Relaxed surfaces of PtSnTe (Pca21)

Miller indices refer to the conventional cell with roughly a = 6.5 Å, b = 6.5 Å, c = 6.5 Å. A slab's termination, or an adsorbate's site, needn't be the most stable one. Unless it was free, the lattice is the bulk crystal's, which may come from another functional.

A (010) slab (8 Pt, 8 Sn and 8 Te atoms), relaxed in r2SCAN:
24
Lattice="6.5275 0 0 0 6.5421 0 0 0 25.7242" pbc="T T F"
Te 5.498 0.865 7.151
Te 2.234 2.406 7.151
Pt 3.163 0.058 8.126
Pt 6.427 3.213 8.126
Sn 3.999 4.126 8.698
Sn 0.735 5.687 8.698
Sn 4.267 0.886 10.388
Sn 1.003 2.385 10.388
Pt 0.093 0.001 11.178
Pt 3.357 3.27 11.178
Te 5.826 4.081 11.983
Te 2.562 5.732 11.983
Te 5.826 0.81 13.741
Te 2.562 2.461 13.741
Pt 0.093 3.272 14.546
Pt 3.357 6.541 14.546
Sn 4.267 4.157 15.336
Sn 1.003 5.656 15.336
Sn 3.999 0.855 17.027
Sn 0.735 2.416 17.027
Pt 3.163 3.329 17.598
Pt 6.427 6.484 17.598
Te 5.498 4.136 18.573
Te 2.234 5.677 18.573
